Relaxed surfaces of TiWAs3Sb (C2/m)

Miller indices refer to the conventional cell with roughly a = 13.7 Å, b = 3.4 Å, c = 9.6 Å, beta = 97.0°. A slab's termination, or an adsorbate's site, needn't be the most stable one. Unless it was free, the lattice is the bulk crystal's, which may come from another functional.

A (001) slab (6 As, 2 Sb, 2 Ti and 2 W atoms), relaxed in RPBE:
12
Lattice="3.4309 0 0 -1.7154 6.9752 0 0 0 22.1924" pbc="T T F"
Sb 0 1.025 7.291
As 1.715 3.978 7.446
Ti 0 5.855 8.337
W 0 3.136 9.306
As 1.715 1.161 9.684
As 1.715 4.989 10.207
As 0 3.258 11.985
As 1.715 0.111 12.508
W 1.715 5.111 12.886
Ti 1.715 2.392 13.855
As 0 4.269 14.746
Sb 0 0.247 14.901

A (001) slab with H added as an adsorbate (12 As, 1 H, 4 Sb, 4 Ti and 4 W atoms), relaxed in RPBE with the first 12 atoms held:
25
Lattice="6.8617 0 0 -1.7154 6.9752 0 0 0 22.1924" pbc="T T F"
Sb 0 1.025 6.041
Sb 3.431 1.025 6.041
As 1.715 3.978 6.196
As 5.146 3.978 6.196
Ti 0 5.855 7.087
Ti 3.431 5.855 7.087
W 0 3.136 8.056
W 3.431 3.136 8.056
As 1.715 1.161 8.434
As 5.146 1.161 8.434
As 1.715 4.989 8.957
As 5.146 4.989 8.957
As 0.002 3.25 10.715
As 3.432 3.252 10.723
As 1.718 0.112 11.213
As 5.149 0.106 11.206
W 1.743 5.108 11.652
W 5.122 5.117 11.651
Ti 1.747 2.37 12.578
Ti 5.118 2.378 12.575
As 0.001 4.22 13.421
As 3.433 4.242 13.529
Sb -0.024 0.281 13.615
Sb 3.454 0.275 13.612
H 0.001 4.899 14.8

A (001) slab with H added as an adsorbate (12 As, 1 H, 4 Sb, 4 Ti and 4 W atoms), relaxed in RPBE with the first 12 atoms held:
25
Lattice="6.8617 0 0 -1.7154 6.9752 0 0 0 22.1924" pbc="T T F"
Sb 0 1.025 6.041
Sb 3.431 1.025 6.041
As 1.715 3.978 6.196
As 5.146 3.978 6.196
Ti 0 5.855 7.087
Ti 3.431 5.855 7.087
W 0 3.136 8.056
W 3.431 3.136 8.056
As 1.715 1.161 8.434
As 5.146 1.161 8.434
As 1.715 4.989 8.957
As 5.146 4.989 8.957
As 3.428 3.248 10.72
As 0.001 3.263 10.72
As 1.711 0.11 11.242
As 5.15 0.099 11.247
W 1.723 5.108 11.652
W 5.139 5.104 11.65
Ti 1.73 2.38 12.563
Ti 5.129 2.383 12.562
H -0.001 2.708 13.429
As 3.432 4.242 13.506
Sb 3.433 0.288 13.639
As 0.002 4.5 13.578
Sb -0.023 0.212 13.706

A (001) slab with CO added as an adsorbate (12 As, 1 C, 1 O, 4 Sb, 4 Ti and 4 W atoms), relaxed in RPBE with the first 12 atoms held:
26
Lattice="6.8617 0 0 -1.7154 6.9752 0 0 0 22.1924" pbc="T T F"
Sb 0 1.025 6.041
Sb 3.431 1.025 6.041
As 1.715 3.978 6.196
As 5.146 3.978 6.196
Ti 0 5.855 7.087
Ti 3.431 5.855 7.087
W 0 3.136 8.056
W 3.431 3.136 8.056
As 1.715 1.161 8.434
As 5.146 1.161 8.434
As 1.715 4.989 8.957
As 5.146 4.989 8.957
As 0.004 3.278 10.758
As 3.423 3.275 10.755
As 1.716 0.162 11.246
As 5.141 0.164 11.227
W 1.715 5.144 11.626
W 5.145 5.155 11.588
Ti 5.144 2.457 12.625
Ti 1.711 2.418 12.703
As -0.032 4.392 13.496
As 3.459 4.377 13.492
Sb -0.038 0.233 13.646
Sb 3.473 0.254 13.648
C 1.697 2.425 14.83
O 1.693 2.478 15.987
